Relaxed surfaces of Ni4Co3B3 (P63mc)

Miller indices refer to the conventional cell with roughly a = 6.9 Å, c = 4.3 Å. A slab's termination, or an adsorbate's site, needn't be the most stable one. Unless it was free, the lattice is the bulk crystal's, which may come from another functional.

A (10-10) slab (12 B, 12 Co and 16 Ni atoms, net moment 20.3 μB), relaxed in r2SCAN:
40
Lattice="4.2745 0 0 0 6.9702 0 0 0 25.0278" pbc="T T F"
Co 2.025 3.485 7.141
Ni 0.853 1.343 7.35
Ni 0.853 5.627 7.35
B 3.223 1.886 7.535
B 3.223 5.085 7.535
Ni 3.03 0 8.027
Ni 4.188 3.485 8.32
B 1.144 0 8.726
Co 2.14 2.207 9.251
Co 2.14 4.763 9.251
Co 4.27 1.317 9.784
Co 4.27 5.653 9.784
B 3.375 3.485 10.202
Ni 2.12 0 10.496
Ni 0.883 3.485 11.022
B 1.193 1.527 11.387
B 1.193 5.443 11.387
Ni 3.023 2.2 11.762
Ni 3.023 4.77 11.762
Co 0.007 0 11.986
Co 2.144 0 13.041
Ni 0.886 2.2 13.266
Ni 0.886 4.77 13.266
B 3.33 1.527 13.641
B 3.33 5.443 13.641
Ni 3.02 3.485 14.006
Ni 4.257 0 14.532
B 1.238 3.485 14.826
Co 2.133 1.317 15.244
Co 2.133 5.653 15.244
Co 0.002 2.207 15.777
Co 0.002 4.763 15.777
B 3.282 0 16.301
Ni 2.05 3.485 16.708
Ni 0.893 0 17.001
B 1.086 1.886 17.492
B 1.086 5.085 17.492
Ni 2.99 1.343 17.678
Ni 2.99 5.627 17.678
Co 4.162 3.485 17.886

A (0001) slab (18 B, 18 Co and 24 Ni atoms, net moment 26.3 μB), relaxed in r2SCAN with the first 20 atoms held:
60
Lattice="6.9702 0 0 -3.4851 6.0364 0 0 0 25.8896" pbc="T T F"
Co 3.485 0.532 11.296
Co 2.204 2.752 11.296
Co 4.767 2.752 11.296
Ni 0 4.024 11.285
Ni 0 1.498 12.164
Ni -2.188 5.287 12.164
Ni 2.188 5.287 12.164
B 1.962 1.133 12.468
B 5.008 1.133 12.468
B 3.485 3.771 12.468
Ni 3.485 2.012 13.422
Co -1.281 3.284 13.433
Co 1.281 3.284 13.433
Co 0 5.504 13.433
Ni 1.297 0.749 14.301
Ni 5.673 0.749 14.301
Ni 3.485 4.538 14.301
B 0 2.265 14.605
B -1.523 4.904 14.605
B 1.523 4.904 14.605
Co 3.485 0.51 7.059
Co 2.184 2.763 7.059
Co 4.786 2.763 7.059
Ni 0 4.024 7.206
Ni 0 1.521 7.983
Ni -2.168 5.276 7.983
Ni 2.168 5.276 7.983
B 1.944 1.123 8.127
B 5.026 1.123 8.127
B 3.485 3.791 8.127
Ni 3.485 2.012 9.135
Co -1.278 3.286 9.149
Co 1.278 3.286 9.149
Co 0 5.5 9.149
Ni 1.316 0.76 10.014
Ni 5.654 0.76 10.014
Ni 3.485 4.517 10.014
B 0 2.257 10.335
B -1.53 4.908 10.335
B 1.53 4.908 10.335
Co 3.485 0.54 15.57
Co 2.21 2.748 15.57
Co 4.76 2.748 15.57
Ni 0 4.024 15.579
Ni 0 1.489 16.416
Ni -2.195 5.292 16.416
Ni 2.195 5.292 16.416
B 1.966 1.135 16.75
B 5.004 1.135 16.75
B 3.485 3.766 16.75
Ni 3.485 2.012 17.697
Co -1.298 3.275 17.754
Co 1.298 3.275 17.754
Co 0 5.523 17.754
Ni 1.417 0.818 18.57
Ni 5.553 0.818 18.57
B 0 2.122 18.582
Ni 3.485 4.4 18.57
B -1.647 4.975 18.582
B 1.647 4.975 18.582

A (11-20) slab (18 B, 18 Co and 24 Ni atoms, net moment 28.1 μB), relaxed in r2SCAN with the first 20 atoms held:
60
Lattice="4.2745 0 0 0 12.0728 0 0 0 23.1939" pbc="T T F"
Co 2.125 2.752 10.495
Ni 2.993 5.287 10.511
Ni 0.856 6.785 10.511
Co 4.263 9.321 10.495
B 3.297 1.133 10.737
B 1.16 10.94 10.737
B 1.16 4.904 11.176
B 3.297 7.169 11.176
Ni 0.856 0.749 11.401
Co 4.263 3.284 11.417
Co 2.125 8.788 11.417
Ni 2.993 11.324 11.401
Ni 2.993 1.498 12.699
B 1.16 2.265 12.699
Ni 2.114 4.024 12.699
Co 4.263 5.504 12.699
Co 2.125 6.569 12.699
Ni 4.251 8.049 12.699
B 3.297 9.807 12.699
Ni 0.856 10.575 12.699
Co 4.224 3.199 7.108
Co 2.087 8.874 7.108
Ni 0.851 0.751 7.217
Ni 2.988 11.321 7.217
B 1.221 4.757 7.31
B 3.358 7.316 7.31
B 3.13 1.229 7.436
B 0.993 10.843 7.436
Ni 3.037 5.343 7.822
Ni 0.9 6.73 7.822
Co 2.083 2.861 7.919
Co 4.221 9.212 7.919
Co 2.123 0.535 9.224
Ni 4.219 2 9.191
B 3.282 3.801 9.206
Ni 0.82 4.574 9.232
Ni 2.957 7.499 9.232
B 1.145 8.272 9.206
Ni 2.082 10.073 9.191
Co 4.261 11.538 9.224
Ni 0.835 0.741 13.949
Ni 2.972 11.332 13.949
Co 4.254 3.275 13.979
Co 2.117 8.797 13.979
B 1.164 4.935 14.223
B 3.301 7.138 14.223
B 3.318 1.109 14.689
B 1.181 10.964 14.689
Co 2.115 2.695 14.908
Ni 2.999 5.268 14.908
Ni 0.862 6.805 14.908
Co 4.253 9.378 14.908
Co 2.05 0.52 16.106
Ni 4.266 1.992 16.108
B 3.331 3.713 16.053
Ni 0.887 4.416 16.066
Ni 3.024 7.657 16.066
B 1.194 8.359 16.053
Ni 2.129 10.081 16.108
Co 4.187 11.553 16.106

A (10-11) slab (18 B, 18 Co and 24 Ni atoms, net moment 28.2 μB), relaxed in r2SCAN with the first 26 atoms held:
60
Lattice="6.9702 0 0 3.4851 7.3966 0 0 0 24.6989" pbc="T T F"
Co 4.767 7.18 10.345
Co 9.174 7.18 10.345
Co 3.485 3.264 10.498
Ni 5.673 4.811 10.466
Ni 8.268 4.811 10.466
B 6.97 1.292 10.712
Co 3.485 5.368 11.627
Co 2.204 1.453 11.781
Co 4.767 1.453 11.781
Ni 6.97 2.977 11.765
B 1.962 3.451 11.802
B 5.008 3.451 11.802
Ni 6.97 6.658 11.777
B 5.008 6.535 12.237
B 8.932 6.535 12.237
Ni 6.97 0.408 12.507
Ni 3.485 3.285 13.088
Ni 5.673 4.824 13.076
Ni 8.268 4.824 13.076
B 3.485 1.298 13.326
Co 1.281 2.253 13.833
Co 5.689 2.253 13.833
Co 3.485 5.734 13.987
Ni 5.673 7.282 13.955
Ni 8.268 7.282 13.955
B 6.97 3.762 14.2
Co 3.485 0.534 7.155
Co 3.485 2.785 8.208
B 1.956 0.883 8.335
B 5.014 0.883 8.335
Co 5.646 6.221 8.319
Co 8.294 6.221 8.319
Ni 6.97 0.393 8.405
Ni 6.97 4.187 8.537
B 1.993 4.109 8.704
B 4.977 4.109 8.704
Ni 3.485 5.333 9.025
Ni 1.297 2.335 9.476
Ni 5.673 2.335 9.476
Ni 3.485 0.805 9.674
B 6.97 6.217 9.818
Co 6.97 0.486 15.223
Ni 3.485 1.703 15.233
Ni 6.97 5.464 15.208
Co 2.217 3.931 15.265
Co 4.753 3.931 15.265
B 4.997 5.968 15.345
B 8.943 5.968 15.345
B 1.544 1.687 15.743
B 5.427 1.687 15.743
Ni 6.97 2.93 16.036
Ni 5.704 7.352 16.538
Ni 8.237 7.352 16.538
Ni 3.485 5.818 16.607
B 3.485 3.922 17.027
Co 5.632 4.832 17.229
Co 8.308 4.832 17.229
Ni 2.22 2.504 17.339
Ni 4.75 2.504 17.339
B 6.97 6.209 17.449

A (21-30) slab (30 B, 30 Co and 40 Ni atoms, net moment 48.3 μB), relaxed in r2SCAN with the first 38 atoms held:
100
Lattice="4.2745 0 0 0 18.4415 0 0 0 26.2937" pbc="T T F"
Ni 2.993 14.644 11.007
B 1.16 5.845 11.149
B 3.297 2.059 11.431
Ni 0.856 11.701 11.573
Co 4.263 4.3 11.692
B 3.297 10.948 11.718
Co 4.263 16.64 11.928
B 1.16 18.276 11.859
Ni 4.251 9.221 12.05
Ni 0.856 1.808 12.156
Co 2.125 7.768 12.33
Ni 2.993 0.336 12.439
Ni 0.856 14.153 12.422
Co 4.263 6.722 12.531
Ni 2.993 12.682 12.706
Ni 2.114 5.269 12.811
Co 2.125 16.291 12.934
B 3.297 14.656 13.002
B 1.16 3.542 13.143
Co 2.125 10.189 13.169
Ni 2.993 2.788 13.288
B 1.16 12.431 13.431
B 3.297 8.645 13.712
Ni 0.856 18.288 13.855
Co 4.263 10.887 13.974
B 3.297 17.534 14
B 1.16 6.42 14.141
Co 4.263 4.785 14.209
Ni 4.251 15.807 14.332
Ni 0.856 8.394 14.437
Co 2.125 14.354 14.612
Ni 0.856 2.298 14.704
Ni 2.993 6.923 14.721
Co 4.263 13.308 14.813
Ni 2.993 0.827 14.987
Ni 2.114 11.855 15.093
Co 2.125 4.436 15.215
B 3.297 2.8 15.284
Ni 0.89 16.818 7.156
B 3.315 16.174 7.283
Ni 4.255 14.465 7.564
Co 2.047 13.029 7.851
Ni 0.837 0.974 7.986
Co 4.185 12.003 8.037
Ni 3.002 17.899 8.172
Ni 2.125 10.565 8.321
B 3.216 1.411 8.373
Co 2.016 3.062 8.517
Co 2.11 15.38 8.609
B 1.192 8.882 8.702
Ni 3.024 8.194 8.813
B 1.125 17.704 8.847
B 3.322 13.878 9.133
B 3.236 4.441 9.407
Ni 0.845 5.057 9.377
Co 4.251 16.118 9.426
B 1.175 11.706 9.545
Ni 4.178 2.677 9.645
Co 4.251 10.101 9.629
Ni 0.837 13.661 9.931
Co 2.114 1.165 10.075
Ni 0.861 7.579 10.125
Ni 2.971 12.203 10.201
Co 4.239 0.15 10.269
Ni 3.003 6.095 10.428
Ni 2.096 17.121 10.512
B 3.301 8.049 10.722
Co 2.115 9.715 10.651
Co 2.126 3.608 10.907
B 1.176 15.401 10.878
B 1.154 10.099 15.427
Co 2.12 16.793 15.452
Ni 2.963 9.334 15.557
B 1.213 0.557 15.729
B 3.281 15.185 16.034
Ni 0.817 6.483 16.107
Co 4.265 17.481 16.231
B 3.287 5.728 16.272
Co 4.232 11.262 16.516
Ni 4.216 3.974 16.631
B 1.037 12.928 16.681
Ni 0.89 14.932 16.69
Co 2.118 2.52 16.883
Ni 3.002 13.416 16.892
Co 4.27 1.484 17.015
Ni 0.906 8.856 17.079
Ni 3.047 7.51 17.34
Co 2.1 11.067 17.372
B 3.379 9.531 17.481
Ni 2.049 18.417 17.508
Co 2.084 5.093 17.716
Ni 2.991 16.055 17.749
B 1.088 16.625 17.709
B 1.238 7.038 17.96
Co 4.22 5.572 18.445
B 3.139 3.634 18.529
Co 4.179 18.04 18.619
B 1.065 1.286 18.754
Ni 0.875 3.229 18.818
Ni 3.016 1.749 19.043

A (20-21) slab (30 B, 30 Co and 40 Ni atoms, net moment 44.9 μB), relaxed in r2SCAN with the first 34 atoms held:
100
Lattice="6.9702 0 0 3.4851 10.4654 0 0 0 26.0402" pbc="T T F"
Co 6.97 1.439 11.085
Ni 3.485 9.296 11.055
Ni 3.485 5.065 11.16
Co 6.97 3.799 11.448
Ni 6.97 6.389 11.465
B 5.447 5.103 11.634
B 8.493 5.103 11.634
B 3.485 7.502 11.941
B 6.97 10.116 11.944
Co 5.689 8.571 12.101
Co 8.252 8.571 12.101
B 1.523 2.05 12.251
B 5.447 2.05 12.251
Ni 3.485 1.591 12.375
Co 1.281 0.159 12.898
Co 5.689 0.159 12.898
Ni 2.188 3.769 12.996
Ni 4.783 3.769 12.996
Ni 2.188 6.379 13.004
Ni 4.783 6.379 13.004
Ni 6.97 2.322 13.52
Co 6.97 4.931 13.551
Ni 3.485 8.557 13.625
Co 6.97 7.291 13.914
Ni 6.97 9.881 13.931
B 5.447 8.595 14.099
B 8.493 8.595 14.099
B 6.97 0.528 14.407
B 3.485 3.143 14.41
Co 2.204 1.598 14.566
Co 4.767 1.598 14.566
B 5.447 5.542 14.717
B 8.493 5.542 14.717
Ni 3.485 5.083 14.84
B 3.485 0.727 7.117
B 6.97 3.118 7.103
Co 1.326 1.537 7.217
Co 5.645 1.537 7.217
Ni 6.97 5.026 7.433
B 5.14 5.649 7.559
B 8.801 5.649 7.559
Co 2.113 3.709 7.894
Co 4.857 3.709 7.894
Ni 5.691 7.367 8.181
Ni 8.249 7.367 8.181
Ni 5.767 10.028 8.184
Ni 8.173 10.028 8.184
Ni 3.485 5.848 8.5
Co 3.485 8.401 8.527
Ni 3.485 1.755 8.722
Co 6.97 0.238 8.944
Ni 6.97 2.883 9.054
B 1.514 1.592 9.181
B 5.457 1.592 9.181
B 3.485 4.014 9.391
B 6.97 6.694 9.499
Co 5.69 5.11 9.63
Co 8.251 5.11 9.63
B 4.996 9.018 9.72
B 8.944 9.018 9.72
Ni 6.97 8.643 9.952
Ni 2.172 2.925 10.526
Ni 4.798 2.925 10.526
Co 4.762 7.138 10.455
Co 9.179 7.138 10.455
Ni 2.165 0.288 10.563
Ni 4.805 0.288 10.563
Co 1.295 3.647 15.34
Co 5.675 3.647 15.34
Ni 4.773 7.268 15.479
Ni 9.167 7.268 15.479
Ni 4.773 9.858 15.462
Ni 9.168 9.858 15.462
Ni 6.97 5.821 15.973
Co 6.97 8.42 16.022
Ni 6.97 1.621 16.105
Co 3.485 0.316 16.339
Ni 3.485 2.949 16.389
B 1.956 1.64 16.639
B 5.015 1.64 16.639
B 6.97 3.95 16.846
Co 2.202 5.137 16.955
Co 4.768 5.137 16.955
B 3.485 6.73 16.98
B 5.441 9.057 17.226
B 8.499 9.057 17.226
Ni 3.485 8.638 17.29
Ni 1.28 0.309 17.866
Ni 5.69 0.309 17.866
Co 5.631 7.153 17.944
Co 8.309 7.153 17.944
Ni 1.325 2.991 17.951
Ni 5.645 2.991 17.951
Co 3.485 1.484 18.331
Ni 6.97 5.111 18.426
Ni 6.97 9.359 18.354
Co 3.485 3.823 18.698
B 1.887 4.953 18.894
B 5.083 4.953 18.894
Ni 3.485 6.22 18.85
